Relaxed structures: Pnnm FeAs2(010) on Cmc21 Y3GaO6(110)

5 cells of FeAs2(010) on 2 of Y3GaO6(110), with [100] along [001]; the film is strained by +2.9% and −1.2% in the plane and −0.2% along its normal. The learned potential PET-MAD placed the film on the substrate, for up to three pairs of terminations. DFT then relaxed up to 6 Å on each side of the interface, with the rest of the substrate held and the rest of the film rigid, and the same atoms of each slab alone.

The interface (80 As, 40 Fe, 12 Ga, 72 O and 36 Y atoms), relaxed in r2SCAN+rVV10:
240
Lattice="5.3959 0 0 0 14.1467 0 0 0 57.6" pbc="T T F"
O 1.513 6.769 7.12
O 1.513 13.842 7.12
O 1.373 2.819 7.362
Y 2.256 4.748 7.4
O 1.373 9.892 7.362
Y 2.256 11.822 7.4
Ga 2.205 1.254 7.851
Ga 2.205 8.328 7.851
O 3.992 1.378 8.181
O 3.992 8.451 8.181
O 3.93 4.736 8.665
O 3.93 11.809 8.665
Y 5.176 6.663 8.776
Y 5.176 13.736 8.776
O 1.176 4.93 9.223
O 1.176 12.003 9.223
Y 5.353 3.001 9.309
Y 5.353 10.075 9.309
O 1.268 1.089 9.54
O 1.268 8.162 9.54
O 3.994 6.801 10.673
O 3.994 13.874 10.673
Y 2.69 4.803 10.837
Y 2.69 11.876 10.837
O 3.917 2.923 11.046
O 3.917 9.997 11.046
O 1.214 3.186 11.346
O 1.214 10.259 11.346
Y 2.436 1.34 11.447
Y 2.436 8.413 11.447
O 1.395 6.394 12.062
O 1.395 13.467 12.062
Ga 4.977 6.576 12.223
Ga 4.977 13.649 12.223
O 4.008 5.096 12.827
O 4.008 12.169 12.827
Y 5.145 3.146 12.951
Y 5.145 10.22 12.951
O 4.201 0.837 13.288
O 4.201 7.91 13.288
O 1.503 1.512 13.826
O 1.503 8.586 13.826
Y 2.447 6.276 14.162
Y 2.447 13.35 14.162
O 1.31 4.327 14.286
O 1.31 11.4 14.286
Ga 2.279 2.847 14.89
Ga 2.279 9.92 14.89
O 4.099 3.04 15.044
O 4.099 10.113 15.044
Y 5.145 1.023 15.614
Y 5.145 8.097 15.614
O 3.918 6.235 15.782
O 3.918 13.308 15.782
O 1.22 6.527 16.014
O 1.22 13.6 16.014
Y 0 4.613 16.298
Y 0 11.686 16.298
O 1.31 2.587 16.468
O 1.31 9.661 16.468
O 4.008 1.337 17.541
O 4.008 8.41 17.541
Y 2.698 6.385 17.711
Y 2.698 13.458 17.711
O 3.918 4.471 17.995
O 3.918 11.544 17.995
O 1.22 4.762 18.227
O 1.22 11.836 18.227
Y 2.447 2.901 18.395
Y 2.447 9.974 18.395
O 1.402 0.884 18.965
O 1.402 7.958 18.965
Ga 4.977 1.077 19.119
Ga 4.977 8.151 19.119
O 4.008 6.67 19.723
O 4.008 13.744 19.723
Y 5.145 4.721 19.847
Y 5.145 11.794 19.847
O 4.201 2.412 20.183
O 4.201 9.485 20.183
O 1.503 3.087 20.722
O 1.503 10.16 20.722
Y 2.447 0.778 21.058
Y 2.447 7.851 21.058
O 1.31 5.902 21.182
O 1.31 12.975 21.182
Ga 2.267 4.416 21.782
Ga 2.288 11.493 21.755
O 4.099 11.675 21.942
O 4.085 4.602 21.973
Y 5.141 2.593 22.532
Y 5.164 9.688 22.637
O 3.904 0.778 22.681
O 3.904 7.828 22.709
O 1.23 1.049 22.941
O 1.212 8.055 22.877
Y 5.385 13.27 23.148
Y 5.369 6.208 23.167
O 1.305 11.301 23.304
O 1.35 4.104 23.384
O 3.899 9.961 24.502
Y 2.689 0.851 24.639
O 4.077 2.825 24.563
Y 2.612 8.021 24.631
O 3.847 13.153 24.795
O 3.871 6.097 24.886
O 1.173 6.266 25.106
O 1.149 13.404 25.067
Y 2.522 4.457 25.266
Y 2.41 11.482 25.261
O 1.188 9.55 25.389
Ga 4.943 9.798 26.1
Ga 4.958 2.655 26.21
O 1.451 2.455 26.284
Y 5.069 13.316 26.643
Y 5.111 6.333 26.661
O 4.141 1.122 26.785
O 4.169 8.321 26.844
O 4.26 11.322 26.922
O 4.293 4.174 26.985
As 1.915 2.263 28.248
As 1.856 7.731 28.233
As 1.875 10.529 28.187
As 2.124 13.35 28.184
As 1.885 5.077 28.262
Fe 3.602 0.955 28.83
Fe 3.587 3.705 28.958
Fe 3.559 8.995 29.03
Fe 3.651 11.685 28.985
Fe 3.547 6.367 29.237
As 5.286 2.16 29.712
As 5.359 13.39 29.663
As 0.009 10.506 29.778
As 5.327 4.974 29.853
As 5.347 7.764 29.852
As 2.699 0.693 31.021
As 2.681 3.538 31.117
As 2.677 9.161 31.136
As 2.717 11.96 31.078
As 2.666 6.348 31.263
Fe 0.969 2.11 31.863
Fe 0.963 10.563 31.937
Fe 0.973 13.423 31.874
Fe 0.945 4.916 31.96
Fe 0.943 7.754 31.979
As 4.628 0.668 32.684
As 4.626 3.499 32.733
As 4.62 9.178 32.748
As 4.633 11.997 32.718
As 4.651 6.343 32.796
As 1.922 2.093 34.079
As 1.922 4.923 34.079
As 1.922 7.752 34.079
As 1.922 10.581 34.079
As 1.922 13.411 34.079
Fe 3.654 0.671 34.888
Fe 3.654 3.501 34.888
Fe 3.654 6.33 34.888
Fe 3.654 9.159 34.888
Fe 3.654 11.989 34.888
As 5.384 2.089 35.697
As 5.384 4.919 35.697
As 5.384 7.748 35.697
As 5.384 10.577 35.697
As 5.384 13.407 35.697
As 2.685 0.675 37.045
As 2.685 3.505 37.045
As 2.685 6.334 37.045
As 2.685 9.163 37.045
As 2.685 11.993 37.045
Fe 0.956 2.086 37.857
Fe 0.956 4.915 37.857
Fe 0.956 7.744 37.857
Fe 0.956 10.574 37.857
Fe 0.956 13.403 37.857
As 4.618 0.675 38.665
As 4.618 3.504 38.665
As 4.618 6.333 38.665
As 4.618 9.163 38.665
As 4.618 11.992 38.665
As 1.922 2.093 40.017
As 1.922 4.923 40.017
As 1.922 7.752 40.017
As 1.922 10.581 40.017
As 1.922 13.411 40.017
Fe 3.654 0.671 40.826
Fe 3.654 3.501 40.826
Fe 3.654 6.33 40.826
Fe 3.654 9.159 40.826
Fe 3.654 11.989 40.826
As 5.384 2.089 41.635
As 5.384 4.919 41.635
As 5.384 7.748 41.635
As 5.384 10.577 41.635
As 5.384 13.407 41.635
As 2.685 0.675 42.984
As 2.685 3.505 42.984
As 2.685 6.334 42.984
As 2.685 9.163 42.984
As 2.685 11.993 42.984
Fe 0.956 2.086 43.795
Fe 0.956 4.915 43.795
Fe 0.956 7.744 43.795
Fe 0.956 10.574 43.795
Fe 0.956 13.403 43.795
As 4.618 0.675 44.603
As 4.618 3.504 44.603
As 4.618 6.333 44.603
As 4.618 9.163 44.603
As 4.618 11.992 44.603
As 1.943 2.088 45.931
As 1.943 4.917 45.931
As 1.943 7.747 45.931
As 1.943 10.576 45.931
As 1.943 13.405 45.931
Fe 3.65 0.673 46.741
Fe 3.65 3.503 46.741
Fe 3.65 6.332 46.741
Fe 3.65 9.161 46.741
Fe 3.65 11.991 46.741
As 5.377 2.088 47.51
As 5.377 4.917 47.51
As 5.377 7.747 47.51
As 5.377 10.576 47.51
As 5.377 13.405 47.51
As 2.658 0.675 48.916
As 2.658 3.504 48.916
As 2.658 6.334 48.916
As 2.658 9.163 48.916
As 2.658 11.992 48.916
Fe 0.887 2.087 49.58
Fe 0.887 4.916 49.58
Fe 0.887 7.745 49.58
Fe 0.887 10.575 49.58
Fe 0.887 13.404 49.58
As 4.658 0.678 50.503
As 4.658 3.507 50.503
As 4.658 6.336 50.503
As 4.658 9.166 50.503
As 4.658 11.995 50.503

The strained slab of Pnnm FeAs2(010) alone (80 As and 40 Fe atoms), relaxed in r2SCAN+rVV10:
120
Lattice="5.3959 0 0 0 14.1467 0 0 0 35.84" pbc="T T F"
As 2.039 2.022 6.677
As 2.039 4.852 6.677
As 2.038 7.681 6.676
As 2.039 10.51 6.677
As 2.038 13.34 6.676
Fe 3.648 0.608 7.68
Fe 3.648 3.437 7.68
Fe 3.648 6.267 7.68
Fe 3.648 9.095 7.68
Fe 3.648 11.925 7.68
As 0.058 2.022 8.304
As 0.058 4.852 8.304
As 0.058 7.681 8.304
As 0.058 10.51 8.304
As 0.058 13.34 8.304
As 2.718 0.608 9.719
As 2.718 3.437 9.719
As 2.718 6.266 9.719
As 2.718 9.096 9.719
As 2.718 11.925 9.719
Fe 0.997 2.023 10.504
Fe 0.997 4.852 10.504
Fe 0.997 7.681 10.504
Fe 0.997 10.511 10.504
Fe 0.997 13.34 10.504
As 4.672 0.607 11.315
As 4.672 3.436 11.315
As 4.672 6.266 11.315
As 4.672 9.095 11.315
As 4.672 11.924 11.315
As 1.959 2.026 12.66
As 1.959 4.855 12.66
As 1.959 7.685 12.66
As 1.959 10.514 12.66
As 1.959 13.344 12.66
Fe 3.691 0.604 13.469
Fe 3.691 3.433 13.469
Fe 3.691 6.263 13.469
Fe 3.691 9.092 13.469
Fe 3.691 11.921 13.469
As 0.025 2.022 14.278
As 0.025 4.851 14.278
As 0.025 7.681 14.278
As 0.025 10.51 14.278
As 0.025 13.339 14.278
As 2.722 0.608 15.627
As 2.722 3.437 15.627
As 2.722 6.267 15.627
As 2.722 9.096 15.627
As 2.722 11.925 15.627
Fe 0.993 2.019 16.438
Fe 0.993 4.848 16.438
Fe 0.993 7.677 16.438
Fe 0.993 10.507 16.438
Fe 0.993 13.336 16.438
As 4.655 0.608 17.246
As 4.655 3.437 17.246
As 4.655 6.266 17.246
As 4.655 9.095 17.246
As 4.655 11.925 17.246
As 1.959 2.026 18.598
As 1.959 4.855 18.598
As 1.959 7.685 18.598
As 1.959 10.514 18.598
As 1.959 13.344 18.598
Fe 3.691 0.604 19.407
Fe 3.691 3.433 19.407
Fe 3.691 6.263 19.407
Fe 3.691 9.092 19.407
Fe 3.691 11.921 19.407
As 0.025 2.022 20.216
As 0.025 4.851 20.216
As 0.025 7.681 20.216
As 0.025 10.51 20.216
As 0.025 13.339 20.216
As 2.722 0.608 21.565
As 2.722 3.437 21.565
As 2.722 6.267 21.565
As 2.722 9.096 21.565
As 2.722 11.925 21.565
Fe 0.993 2.019 22.376
Fe 0.993 4.848 22.376
Fe 0.993 7.677 22.376
Fe 0.993 10.507 22.376
Fe 0.993 13.336 22.376
As 4.655 0.608 23.184
As 4.655 3.437 23.184
As 4.655 6.266 23.184
As 4.655 9.095 23.184
As 4.655 11.925 23.184
As 1.98 2.021 24.512
As 1.98 4.85 24.512
As 1.98 7.68 24.512
As 1.98 10.509 24.512
As 1.98 13.338 24.512
Fe 3.687 0.606 25.322
Fe 3.687 3.435 25.322
Fe 3.687 6.265 25.322
Fe 3.687 9.094 25.322
Fe 3.687 11.924 25.322
As 0.018 2.021 26.091
As 0.018 4.85 26.091
As 0.018 7.679 26.091
As 0.018 10.509 26.091
As 0.018 13.338 26.091
As 2.695 0.608 27.497
As 2.695 3.437 27.497
As 2.695 6.266 27.497
As 2.695 9.096 27.497
As 2.695 11.925 27.497
Fe 0.924 2.02 28.161
Fe 0.924 4.849 28.161
Fe 0.924 7.678 28.161
Fe 0.924 10.508 28.161
Fe 0.924 13.337 28.161
As 4.695 0.61 29.084
As 4.695 3.44 29.084
As 4.695 6.269 29.084
As 4.695 9.098 29.084
As 4.695 11.928 29.084
